Relaxed structures: Gd3GaO

A uniaxial stress strained Gd3GaO along [001]. Positive strain is tensile. Indices refer to the conventional cell of the ordered crystal (Pm-3m). The atoms and the rest of the lattice relaxed, so that the only stress is the imposed one.

Gd3GaO (Pm-3m), spin-polarized, not the ground state, relaxed in PBEsol+U (VASP):
{"group": "Pm-3m", "cell": {"a": 4.721}, "sites": [["Ga", "1a", 0, 0, 0], ["Gd", "3c", 0, 0.5, 0.5], ["O", "1b", 0.5, 0.5, 0.5]]}

Gd3GaO (Pm-3m), spin-polarized, not the ground state, relaxed in HSE06 (our DFT code):
{"group": "Pm-3m", "cell": {"a": 4.78}, "sites": [["Ga", "1a", 0, 0, 0], ["Gd", "3c", 0, 0.5, 0.5], ["O", "1b", 0.5, 0.5, 0.5]]}

Gd3GaO (Pm-3m), spin-polarized, not the ground state, relaxed in HSE12s (our DFT code):
{"group": "Pm-3m", "cell": {"a": 4.785}, "sites": [["Ga", "1a", 0, 0, 0], ["Gd", "3c", 0, 0.5, 0.5], ["O", "1b", 0.5, 0.5, 0.5]]}

Gd3GaO (Pm-3m), -1.2% uniaxial strain along [001], spin-polarized, not the ground state, relaxed in PBEsol (our DFT code):
{"group": "P4/mmm", "cell": {"a": 4.71, "c": 4.642}, "sites": [["Ga", "1a", 0, 0, 0], ["Gd", "1c", 0.5, 0.5, 0], ["Gd", "2e", 0, 0.5, 0.5], ["O", "1d", 0.5, 0.5, 0.5]]}

Gd3GaO (Pm-3m), -1.2% uniaxial strain along [001], spin-polarized, not the ground state, relaxed in r2SCAN (our DFT code):
{"group": "P4/mmm", "cell": {"a": 4.777, "c": 4.703}, "sites": [["Ga", "1a", 0, 0, 0], ["Gd", "1c", 0.5, 0.5, 0], ["Gd", "2e", 0, 0.5, 0.5], ["O", "1d", 0.5, 0.5, 0.5]]}

Gd3GaO (Pm-3m), -1.2% uniaxial strain along [001], spin-polarized, not the ground state, relaxed in HSE06 (our DFT code):
{"group": "P4/mmm", "cell": {"a": 4.798, "c": 4.722}, "sites": [["Ga", "1a", 0, 0, 0], ["Gd", "1c", 0.5, 0.5, 0], ["Gd", "2e", 0, 0.5, 0.5], ["O", "1d", 0.5, 0.5, 0.5]]}

Gd3GaO (Pm-3m), -1.2% uniaxial strain along [001], spin-polarized, not the ground state, relaxed in HSE12s (our DFT code):
{"group": "P4/mmm", "cell": {"a": 4.803, "c": 4.728}, "sites": [["Ga", "1a", 0, 0, 0], ["Gd", "1c", 0.5, 0.5, 0], ["Gd", "2e", 0, 0.5, 0.5], ["O", "1d", 0.5, 0.5, 0.5]]}

Gd3GaO (Pm-3m), -2.4% uniaxial strain along [001], spin-polarized, not the ground state, relaxed in PBEsol (our DFT code):
{"group": "P4/mmm", "cell": {"a": 4.723, "c": 4.586}, "sites": [["Ga", "1a", 0, 0, 0], ["Gd", "1c", 0.5, 0.5, 0], ["Gd", "2e", 0, 0.5, 0.5], ["O", "1d", 0.5, 0.5, 0.5]]}

Gd3GaO (Pm-3m), -2.4% uniaxial strain along [001], spin-polarized, not the ground state, relaxed in r2SCAN (our DFT code):
{"group": "P4/mmm", "cell": {"a": 4.794, "c": 4.646}, "sites": [["Ga", "1a", 0, 0, 0], ["Gd", "1c", 0.5, 0.5, 0], ["Gd", "2e", 0, 0.5, 0.5], ["O", "1d", 0.5, 0.5, 0.5]]}

Gd3GaO (Pm-3m), -2.4% uniaxial strain along [001], spin-polarized, not the ground state, relaxed in HSE06 (our DFT code):
{"group": "P4/mmm", "cell": {"a": 4.819, "c": 4.665}, "sites": [["Ga", "1a", 0, 0, 0], ["Gd", "1c", 0.5, 0.5, 0], ["Gd", "2e", 0, 0.5, 0.5], ["O", "1d", 0.5, 0.5, 0.5]]}

Gd3GaO (Pm-3m), -2.4% uniaxial strain along [001], spin-polarized, not the ground state, relaxed in HSE12s (our DFT code):
{"group": "P4/mmm", "cell": {"a": 4.825, "c": 4.67}, "sites": [["Ga", "1a", 0, 0, 0], ["Gd", "1c", 0.5, 0.5, 0], ["Gd", "2e", 0, 0.5, 0.5], ["O", "1d", 0.5, 0.5, 0.5]]}

Gd3GaO (Pm-3m), -3.6% uniaxial strain along [001], spin-polarized, not the ground state, relaxed in PBEsol (our DFT code):
{"group": "P4/mmm", "cell": {"a": 4.736, "c": 4.53}, "sites": [["Ga", "1a", 0, 0, 0], ["Gd", "1c", 0.5, 0.5, 0], ["Gd", "2e", 0, 0.5, 0.5], ["O", "1d", 0.5, 0.5, 0.5]]}

Gd3GaO (Pm-3m), -3.6% uniaxial strain along [001], spin-polarized, not the ground state, relaxed in PBEsol+U (VASP):
{"group": "P4/mmm", "cell": {"a": 4.766, "c": 4.55}, "sites": [["Ga", "1a", 0, 0, 0], ["Gd", "1c", 0.5, 0.5, 0], ["Gd", "2e", 0, 0.5, 0.5], ["O", "1d", 0.5, 0.5, 0.5]]}

Gd3GaO (Pm-3m), -3.6% uniaxial strain along [001], spin-polarized, not the ground state, relaxed in r2SCAN (our DFT code):
{"group": "P4/mmm", "cell": {"a": 4.814, "c": 4.589}, "sites": [["Ga", "1a", 0, 0, 0], ["Gd", "1c", 0.5, 0.5, 0], ["Gd", "2e", 0, 0.5, 0.5], ["O", "1d", 0.5, 0.5, 0.5]]}

Gd3GaO (Pm-3m), -3.6% uniaxial strain along [001], spin-polarized, not the ground state, relaxed in HSE06 (our DFT code):
{"group": "P4/mmm", "cell": {"a": 4.845, "c": 4.608}, "sites": [["Ga", "1a", 0, 0, 0], ["Gd", "1c", 0.5, 0.5, 0], ["Gd", "2e", 0, 0.5, 0.5], ["O", "1d", 0.5, 0.5, 0.5]]}

Gd3GaO (Pm-3m), -3.6% uniaxial strain along [001], spin-polarized, not the ground state, relaxed in HSE12s (our DFT code):
{"group": "P4/mmm", "cell": {"a": 4.849, "c": 4.613}, "sites": [["Ga", "1a", 0, 0, 0], ["Gd", "1c", 0.5, 0.5, 0], ["Gd", "2e", 0, 0.5, 0.5], ["O", "1d", 0.5, 0.5, 0.5]]}

Gd3GaO (Pm-3m), -3.6% uniaxial strain along [001], other dimensions held, spin-polarized, not the ground state, relaxed in PBEsol (our DFT code):
{"group": "P4/mmm", "cell": {"a": 4.699, "c": 4.53}, "sites": [["Ga", "1a", 0, 0, 0], ["Gd", "1c", 0.5, 0.5, 0], ["Gd", "2e", 0, 0.5, 0.5], ["O", "1d", 0.5, 0.5, 0.5]]}

Gd3GaO (Pm-3m), -3.6% uniaxial strain along [001], other dimensions held, spin-polarized, not the ground state, relaxed in r2SCAN (our DFT code):
{"group": "P4/mmm", "cell": {"a": 4.76, "c": 4.589}, "sites": [["Ga", "1a", 0, 0, 0], ["Gd", "1c", 0.5, 0.5, 0], ["Gd", "2e", 0, 0.5, 0.5], ["O", "1d", 0.5, 0.5, 0.5]]}

Gd3GaO (Pm-3m), -3.6% uniaxial strain along [001], other dimensions held, spin-polarized, not the ground state, relaxed in HSE06 (our DFT code):
{"group": "P4/mmm", "cell": {"a": 4.78, "c": 4.608}, "sites": [["Ga", "1a", 0, 0, 0], ["Gd", "1c", 0.5, 0.5, 0], ["Gd", "2e", 0, 0.5, 0.5], ["O", "1d", 0.5, 0.5, 0.5]]}

Gd3GaO (Pm-3m), -3.6% uniaxial strain along [001], other dimensions held, spin-polarized, not the ground state, relaxed in HSE12s (our DFT code):
{"group": "P4/mmm", "cell": {"a": 4.785, "c": 4.613}, "sites": [["Ga", "1a", 0, 0, 0], ["Gd", "1c", 0.5, 0.5, 0], ["Gd", "2e", 0, 0.5, 0.5], ["O", "1d", 0.5, 0.5, 0.5]]}
